Relaxed structures: amorphous Zn62Sn21Si17 oxide

A learned potential made each cell by melting and quenching, and DFT then relaxed it at 0 K.

A cell of the glass, with its volume free (O58Si7Sn9Zn26), relaxed in r2SCAN+rVV10:
100
Lattice="10.6542 0 0 0 10.6542 0 0 0 10.6542" pbc="T T T"
O 10.334 8.49 0.032
O 4.852 10.265 0.018
Sn 4.117 5.915 0.067
Si 8.716 8.488 0.058
Sn 2.463 2.618 0.283
Zn 0.573 5.19 0.341
O 10.506 0.808 0.405
O 8.026 9.949 0.464
O 7.622 2.317 0.593
Zn 5.742 3.025 0.567
O 4.664 7.778 0.618
Zn 8.659 3.885 1.202
O 7.98 7.559 1.2
Zn 0.862 9.864 1.203
O 4.17 2.195 1.416
O 5.408 4.997 1.376
Zn 6.438 8.747 1.393
Sn 8.893 0.785 1.656
Zn 4.245 0.324 1.868
O 0.162 5.982 1.962
O 1.731 3.034 2.113
O 9.698 2.674 2.398
O 7.856 5.074 2.527
Zn 9.042 6.648 2.519
O 2.487 10.116 2.537
O 5.314 9.575 2.637
O 10.069 10.059 2.684
Si 6.268 5.073 2.81
O 7.461 0.963 2.975
Si 0.459 2.953 3.137
Zn 3.961 3.097 3.24
O 2.875 7.018 3.414
Zn 3.817 8.634 3.394
O 5.894 3.632 3.47
Sn 1.109 6.175 3.704
O 5.834 6.334 3.765
Zn 6.508 10.239 4.043
O 3.718 1.374 4.115
O 0.42 4.271 4.096
O 10.041 7.21 4.128
O 0.772 1.762 4.239
Zn 7.289 2.454 4.161
O 7.715 8.74 4.17
Sn 2.021 0.209 4.321
O 3.135 4.448 4.322
Sn 9.615 9.262 4.53
Zn 4.152 6 4.665
O 0.944 9.348 5.016
Zn 7.07 7.238 5.115
O 4.616 9.493 5.157
O 6.328 1.113 5.342
O 9.153 0.407 5.415
Zn 1.941 3.735 5.539
O 8.114 5.737 5.73
O 1.257 6.116 5.81
Sn 4.479 1.013 5.972
O 7.987 3.101 5.969
Zn 10.424 1.548 6.194
O 2.625 0.257 6.282
Zn 9.893 6.461 6.315
O 3.705 7.117 6.291
Si 7.387 4.512 6.502
O 5.76 4.62 6.514
O 9.55 8.409 6.54
Zn 7.778 1.142 6.608
O 1.001 2.844 6.862
Si 2.326 6.56 6.978
O 6.575 7.923 6.99
Sn 4.756 8.745 7.007
Zn 0.693 9.247 7.013
O 3.808 2.594 7.073
O 5.155 10.645 7.604
O 2.791 5.16 7.713
Zn 8.188 9.158 7.698
O 0.376 0.31 7.769
Zn 2.047 1.386 7.809
O 1.555 7.68 7.865
O 10.251 5.259 7.951
Sn 4.65 4.066 8.14
O 7.716 4.83 8.134
O 8.144 0.344 8.304
Zn 1.188 4.153 8.277
Zn 6.87 6.7 8.603
O 9.224 2.806 8.723
Si 9.172 4.424 8.847
O 4.097 8.368 8.83
O 5.302 5.759 9.106
Zn 4.724 0.922 9.238
Zn 10.04 0.95 9.23
O 5.773 2.614 9.179
Zn 7.564 1.86 9.347
O 8.107 7.987 9.278
O 2.815 1.274 9.558
Zn 1.272 7.798 9.804
O 0.958 3.546 10.069
O 3.748 3.986 10.1
Si 3.932 8.964 10.331
O 9.227 4.976 10.373
O 2.187 6.252 10.556
O 2.365 9.186 10.648

A cell of the glass, with its volume free (O58Si7Sn9Zn26), relaxed in r2SCAN+rVV10:
100
Lattice="10.7118 0 0 0 10.7118 0 0 0 10.7118" pbc="T T T"
Sn 2.889 9.44 0.124
Sn 5.14 1.413 0.204
O 0.876 2.644 0.512
O 3.244 7.451 0.489
O 7.023 0.771 0.554
O 0.927 9.036 0.636
O 8.757 3.068 0.665
Zn 8.996 4.949 0.773
Zn 2.521 3.379 1.234
O 4.868 5.374 1.223
Zn 0.124 7.496 1.155
O 9.797 0.489 1.328
O 6.182 8.263 1.332
O 0.128 5.646 1.436
O 3.832 2.007 1.531
Zn 7.988 1.78 2.038
O 7.798 5.778 2.036
O 3.627 9.573 2.04
Zn 0.134 1.878 2.199
Sn 4.341 7.614 2.167
O 9.394 8.196 2.153
Sn 6.174 4.81 2.602
O 6.438 2.814 2.712
Zn 3.325 0.621 2.843
Sn 7.538 7.753 2.754
O 1.936 4.249 2.86
Si 0.483 4.96 2.896
Zn 9.478 10.141 2.875
O 10.04 3.815 3.075
O 1.39 0.879 3.353
O 5.813 6.888 3.512
O 7.621 9.782 3.482
O 3.069 6.983 3.592
O 9.164 1.606 3.674
Zn 10.245 7.624 4.004
O 4.945 4.451 4.143
Zn 3.127 5.108 4.201
O 0.406 5.955 4.18
O 0.058 9.439 4.22
O 4.029 1.42 4.442
Si 9.301 3.063 4.407
O 8.422 7.292 4.507
Sn 5.604 2.585 4.6
Si 1.258 10.514 4.573
O 2.665 9.723 4.767
O 7.902 3.746 4.854
Si 7.217 10.25 5.018
O 6.677 1.039 5.119
Zn 2.657 7.835 5.334
O 5.924 9.311 5.449
Zn 5.769 7.316 5.454
Zn 4.299 10.537 5.508
O 10.437 3.243 5.574
O 0.749 0.354 6.017
O 2.474 4.978 6.037
Zn 0.593 5.102 6.055
O 8.421 10.222 6.09
Zn 8.572 6.838 6.308
O 5.517 3.157 6.544
Zn 7.149 4.183 6.628
O 4.172 7.482 6.572
Zn 10.186 9.519 6.55
Zn 0.608 2.065 6.722
O 6.794 6.102 6.669
O 1.167 7.954 6.664
Zn 3.845 5.599 7.12
O 9.773 5.486 7.164
O 4.125 0.19 7.424
O 8.961 8.212 7.533
Zn 5.476 1.615 7.666
Zn 4.52 9.013 7.931
Zn 7.763 9.799 7.972
Si 1.291 8.311 8.244
O 8.183 3.684 8.309
O 1.44 2.411 8.392
Zn 6.404 6.831 8.404
O 7.087 0.935 8.52
O 0.345 9.639 8.472
Zn 2.851 1.047 8.646
Si 9.309 4.855 8.573
O 4.926 5.611 8.684
O 2.783 8.637 8.839
O 6.28 8.667 8.752
O 0.689 7.112 9.237
O 4.287 2.353 9.299
Zn 9.376 7.711 9.313
O 9.948 1.542 9.405
O 10.55 4.178 9.361
O 8.641 5.92 9.644
Si 0.446 2.697 9.672
Sn 7.944 2.196 9.785
O 8.759 9.41 10.037
Sn 4.659 4.345 10.125
O 1.878 0.365 10.209
O 2.701 4.498 10.335
Zn 2.057 6.24 10.267
O 4.674 10.291 10.278
Sn 10.533 10.427 10.33
O 6.251 3.243 10.601
Zn 6.698 9.48 10.588

A cell of the glass, with its volume free (O58Si7Sn9Zn26), relaxed in r2SCAN+rVV10:
100
Lattice="10.6719 0 0 0 10.6719 0 0 0 10.6719" pbc="T T T"
O 2.533 2.558 0.139
O 6.697 7.148 0.116
Sn 4.246 0.948 0.236
O 10.489 1.569 0.204
Zn 5.234 8.37 0.227
O 9.112 9.215 0.358
O 5.736 10.225 0.432
O 10.122 4.032 0.545
Zn 7.663 10.539 0.57
Zn 6.977 2.575 0.838
O 3.363 8.176 0.934
Zn 3.514 3.889 1.08
Zn 1.204 0.889 1.285
O 5.006 2.474 1.323
Sn 6.463 5.575 1.37
O 4.512 5.439 1.52
Zn 10.667 5.566 1.567
O 3.005 0.304 1.661
Si 9.907 8.835 1.771
O 8.051 1.33 1.913
Zn 9.648 2.508 1.87
O 0.686 9.676 1.941
O 10.371 7.329 2.008
O 1.797 4.775 2.102
Sn 2.636 9.184 2.48
O 6.995 3.873 2.648
O 7.593 6.503 2.738
Zn 3.23 6.075 2.829
O 0.663 1.988 2.903
O 8.831 9.345 2.907
Zn 5.677 2.296 3.151
O 9.924 4.291 3.189
Zn 7.48 0.101 3.394
O 5.569 0.389 3.459
O 3.404 7.764 3.705
Sn 1.228 3.749 3.823
Sn 8.185 4.999 3.851
O 2.52 10.07 4.328
Zn 1.044 0.685 4.372
O 2.91 4.844 4.378
O 4.817 3.077 4.61
O 5.322 5.764 4.596
Zn 9.16 8.558 4.597
Zn 4.493 10.641 4.893
Si 4.368 4.579 5.079
O 1.136 7.264 5.089
O 10.236 10.359 5.12
O 9.41 6.647 5.23
Zn 5.635 7.505 5.195
O 7.701 0.338 5.3
O 1.751 2.322 5.285
O 0.503 4.639 5.591
O 7.445 8.181 5.594
O 7.7 4.803 5.717
Sn 2.689 8.313 5.667
Si 0.209 6.207 5.828
Si 9.167 0.662 5.89
O 9.533 2.251 5.859
O 4.601 8.981 5.948
Zn 3.61 2.37 6.016
O 4.072 4.175 6.654
O 3.745 0.656 6.752
Zn 0.455 3.015 6.765
Sn 7.929 6.585 6.869
Zn 8.347 3.422 6.967
O 3.255 6.805 7.036
O 1.667 9.41 7.011
Zn 7.511 9.591 6.976
O 5.937 6.844 7.241
O 9.093 0.119 7.439
O 0.022 6.325 7.436
O 6.74 2.683 7.69
Sn 2.112 0.517 7.94
Zn 4.635 9.77 7.861
O 8.654 8.142 8.05
O 6.311 10.622 8.031
O 1.882 2.588 8.127
Zn 2.928 4.539 8.116
Si 4.544 6.779 8.057
Zn 10.509 9.134 8.054
O 7.899 5.11 8.193
O 9.927 3.113 8.526
Si 6.445 1.435 8.673
Zn 6.095 4.325 8.714
O 0.514 0.07 8.954
O 4.507 5.422 8.984
Si 0.451 6.383 9.023
O 4.427 8.129 8.988
Zn 9.52 1.12 9.141
O 1.051 7.852 9.246
O 1.44 5.077 9.282
O 5.055 1.927 9.351
O 3.288 10.471 9.427
O 7.646 1.357 9.818
Zn 8.845 4.513 9.781
Sn 0.793 3.123 9.946
O 9.805 6.274 9.946
Zn 2.615 8.63 9.884
Zn 8.398 7.666 9.999
O 7.013 4.268 10.576

A cell of the glass, with its volume free (O58Si7Sn9Zn26), relaxed in r2SCAN+rVV10:
100
Lattice="10.6297 0 0 0 10.6297 0 0 0 10.6297" pbc="T T T"
Sn 3.25 3.741 0.056
O 6.889 4.723 0.235
Zn 5.31 5.944 0.52
Sn 0.735 0.158 0.712
O 3.871 1.83 0.672
O 9.567 6.642 0.702
O 0.156 2.027 0.772
O 2.455 9.64 0.877
O 9.149 3.934 1.054
O 1.515 4.452 1.053
O 5.457 9.998 1.114
O 8.226 0.148 1.631
Si 7.634 4.185 1.618
O 4.267 4.281 1.771
O 2.267 7.182 1.83
O 5.364 7.313 1.756
O 0.054 9.137 1.829
O 6.918 2.782 1.949
Zn 5.015 2.444 2.095
Si 5.337 8.789 2.238
Sn 0.143 3.488 2.256
Zn 2.817 5.463 2.509
Zn 9.355 6.562 2.575
O 1.524 0.401 2.715
O 7.661 5.283 2.806
Sn 1.933 8.872 2.778
Zn 8.984 9.471 2.816
Zn 7.991 1.545 3.012
O 3.994 9.221 3.187
O 1.761 2.937 3.418
O 10.472 5.197 3.375
O 6.429 9.112 3.438
O 9.471 2.724 3.639
O 5.645 1.454 3.718
Si 1.863 1.423 3.907
O 9.01 7.902 3.97
O 8.826 0.206 4.237
O 2.503 5.774 4.341
Zn 8.718 4.513 4.374
Sn 5.136 10.331 4.537
O 3.274 0.92 4.621
Zn 7.228 7.476 4.633
O 1.496 8.96 4.752
Zn 5.182 2.893 4.858
Zn 0.873 5.34 5.088
O 0.911 1.088 5.228
O 7.144 3.391 5.199
O 5.634 6.899 5.449
Zn 10.149 2.334 5.524
Zn 3.878 6.191 5.451
Zn 10.333 8.282 5.466
Si 8.347 0.021 5.739
O 8.183 5.883 5.775
O 6.764 10.339 5.786
O 10.33 4.116 6.102
O 4.58 4.215 6.062
Zn 6.365 5.228 6.099
Sn 2.271 10.412 6.129
O 4.225 9.8 6.296
O 8.494 1.53 6.498
O 0.204 6.711 6.558
O 9.29 9.647 6.581
Si 7.297 2.674 6.657
O 5.888 1.915 6.98
O 2.729 1.498 7.349
Sn 9.393 5.436 7.322
O 3.367 6.733 7.311
Zn 4.151 2.878 7.463
O 1.32 9.412 7.493
Zn 5.862 10.593 7.568
O 7.598 3.863 7.73
Zn 4.508 8.254 7.655
O 6.424 8.688 7.725
Zn 1.582 7.454 7.791
Zn 10.333 10.34 8.114
O 0.118 1.698 8.241
Zn 4.386 5.629 8.532
O 8.427 6.884 8.517
Si 1.69 1.855 8.589
Si 7.069 7.771 8.876
O 2.083 3.342 9.085
O 4.775 3.707 9.127
O 9.897 4.639 9.134
O 5.952 6.653 9.273
O 5.614 0.505 9.405
O 3.803 8.856 9.38
Zn 6.596 3.157 9.463
O 0.992 7.299 9.615
O 2.05 0.726 9.724
O 7.922 1.786 9.746
Zn 9.682 2.681 9.802
O 10.017 10.1 9.982
Zn 8.452 5.652 10.129
O 7.593 8.752 10.09
O 3.494 5.755 10.267
Zn 0.56 5.618 10.447
Sn 3.91 10.574 10.404
Zn 10.051 8.262 10.497
Sn 7.272 0.045 10.571
Zn 2.722 7.641 10.556

A cell of the glass, with its volume free (O58Si8Sn8Zn26), relaxed in r2SCAN+rVV10:
100
Lattice="10.6198 0 0 0 10.6198 0 0 0 10.6198" pbc="T T T"
O 7.402 10.534 0.008
Zn 1 0.42 0.298
O 8.71 2.221 0.348
O 3.568 6.256 0.35
Zn 5.001 7.51 0.317
O 4.388 9.28 0.322
O 1.376 4.496 0.615
Zn 7.722 6.728 0.575
O 2.826 1.233 0.689
Si 2.268 2.91 0.672
Zn 9.97 3.807 0.678
Zn 6.937 2.828 0.808
Zn 4.815 4.865 0.828
O 0.857 7.195 0.76
O 0.78 2.296 1.326
O 5.618 1.285 1.425
O 3.5 3.511 1.622
O 8.594 8.062 1.573
Zn 10.547 8.641 1.621
Zn 3.121 10.077 1.562
O 6.031 6.378 1.655
O 1.135 10.168 2.094
Zn 1.088 5.834 2.157
O 6.173 3.856 2.311
O 9.984 4.778 2.459
Sn 4.703 2.516 2.951
Zn 5.96 10.487 2.976
O 4.18 9.689 3.089
Sn 0.995 1.313 3.176
Si 8.397 8.143 3.18
O 9.506 2.212 3.342
Sn 6.002 5.577 3.497
O 9.924 8.477 3.625
O 7.33 9.298 3.62
O 3.09 1.459 3.722
Si 10.1 3.733 3.673
O 2.228 5.997 3.69
O 1.039 3.224 3.92
O 7.84 6.723 3.856
O 6.143 1.574 4.046
O 4.763 7.02 4.167
O 4.388 4.058 4.294
Zn 7.907 2.034 4.439
Si 3.209 6.922 4.591
O 1.142 0.106 4.795
Zn 2.486 4.244 4.758
Sn 3.238 10.225 4.77
O 2.435 8.334 4.916
O 9.483 4.314 5.053
O 6.873 4.66 5.086
Zn 0.379 8.628 5.192
Zn 6.682 9.082 5.452
O 5.113 10.174 5.579
Sn 8.338 5.898 5.763
Zn 5.459 3.666 6.024
O 9.017 1.851 6.08
O 3.22 6.127 6.052
O 10.022 6.961 6.065
O 1.268 4.41 6.304
O 7.282 7.544 6.519
Zn 10.376 3.175 6.571
O 7.922 10.131 6.624
Zn 0.827 0.444 6.739
O 2.971 10.551 6.893
O 6.603 1.843 6.988
O 4.051 2.682 6.97
Zn 0.93 6.19 7.008
O 0.107 9.364 7.034
Si 8.041 1.045 7.108
Sn 4.903 0.754 7.193
Zn 8.977 8.506 7.169
O 5.438 5.212 7.348
Si 4.076 6.086 7.455
Zn 2.245 3.474 7.643
O 0.917 2.005 7.732
O 8.432 5.218 7.775
O 4.362 7.613 7.871
Zn 6.268 8.115 8.149
Zn 2.956 8.911 8.175
O 1.65 7.421 8.431
O 5.73 9.938 8.419
O 3.16 5.18 8.471
O 8.631 1.174 8.598
O 0.272 5.253 8.804
Zn 6.71 5.209 8.869
O 9.353 7.508 8.929
Zn 2.409 1.144 8.974
Zn 4.455 3.356 8.962
Si 9.398 5.872 8.982
Zn 0.271 8.854 9.024
O 4.471 1.364 9.122
O 1.871 9.973 9.423
O 2.528 3.023 9.652
O 6.49 6.997 9.691
Sn 1.869 6.073 9.962
O 5.909 3.901 10.077
Si 8.692 0.766 10.171
Sn 5.484 0.134 10.304
O 8.795 5.257 10.383
O 9.94 10.364 10.383

A cell of the glass, with its volume free (O58Si7Sn9Zn26), relaxed in r2SCAN+rVV10:
100
Lattice="10.7256 0 0 0 10.7256 0 0 0 10.7256" pbc="T T T"
Si 7.384 3.964 0.201
Zn 3.634 7.531 0.339
Zn 2.331 5.205 0.398
O 9.589 9.733 0.792
Sn 0.248 8.128 0.909
O 1.638 9.627 0.932
Sn 9.236 1.243 1.025
O 2.33 3.347 0.954
O 8.106 2.864 1.118
O 1.933 6.936 1.198
O 6.877 5.101 1.261
Zn 6.176 8.444 1.273
O 9.957 6.266 1.366
Zn 3.704 1.92 1.46
Zn 8.066 6.606 1.458
O 4.779 0.419 1.869
O 4.49 7.935 1.95
O 7.935 0.286 2.25
O 5.549 2.784 2.635
Zn 1.32 2.879 2.622
O 10.259 1.895 2.74
O 7.495 8.014 2.717
Zn 4.173 9.618 2.797
Zn 2.146 7.797 2.937
O 0.104 8.435 2.938
Zn 8.999 9.418 2.874
Zn 6.935 4.167 2.972
Zn 10.254 5.501 3.117
Sn 6.273 0.986 3.172
O 2.81 1.9 3.365
O 8.915 4.09 3.494
O 1.247 4.603 3.484
O 5.803 9.906 3.923
Si 9.388 2.621 3.977
O 2.745 9.293 4.113
Zn 4.286 2.969 4.222
Zn 2.428 0.414 4.445
O 7.985 1.885 4.455
O 2.132 6.75 4.568
Sn 6.848 8.37 4.647
O 6.144 4.264 4.733
O 9.947 6.313 4.847
O 8.827 9.234 4.844
O 3.561 4.607 4.936
Si 1.989 5.118 4.853
Zn 10.545 8.193 4.931
O 4.958 7.409 5.121
O 5.454 1.549 5.239
O 10.435 2.593 5.213
O 7.387 6.546 5.302
Sn 3.073 8.024 5.847
Si 8.79 5.912 5.893
Sn 6.9 2.872 6.042
Sn 5.2 5.556 5.999
O 1.786 1.141 6.084
O 1.201 4.804 6.194
O 8.383 4.38 6.41
O 6.715 9.463 6.384
Si 0.357 1.808 6.475
O 1.005 8.488 6.489
Zn 8.442 10.444 6.463
Zn 5.176 10.714 6.495
O 3.541 9.702 6.764
O 10.139 0.521 6.884
O 3.482 6.404 7.131
O 5.533 3.86 7.227
O 9.083 6.644 7.347
Zn 1.714 10.26 7.272
O 7.698 1.67 7.422
O 6.255 6.263 7.696
Zn 7.18 7.998 7.655
Zn 2.033 4.885 7.846
O 0.416 2.572 7.927
Zn 10.431 8.081 7.955
Zn 7.767 5.177 8.179
O 8.709 9.193 8.211
O 5.185 0.464 8.537
Zn 9.569 1.464 8.611
O 3.022 3.366 8.608
Zn 4.638 6.847 8.679
O 5.506 8.523 8.655
Zn 6.638 1.614 9.092
Zn 4.711 4.011 9.064
O 1.188 10.112 9.068
Si 5.103 9.854 9.444
O 1.019 4.745 9.661
Sn 1.556 2.714 9.783
O 8.442 4.618 9.841
O 10.539 7.509 9.788
O 8.28 0.766 9.934
O 6.186 3.265 10.053
Zn 10.108 5.619 10.141
O 3.96 5.817 10.116
O 3.627 9.43 10.068
Sn 8.174 9.436 10.091
Si 2.197 10.292 10.299
O 2.681 1.108 10.457
O 10.589 1.887 10.454
O 6.222 9.981 10.646
O 7.509 7.667 10.655
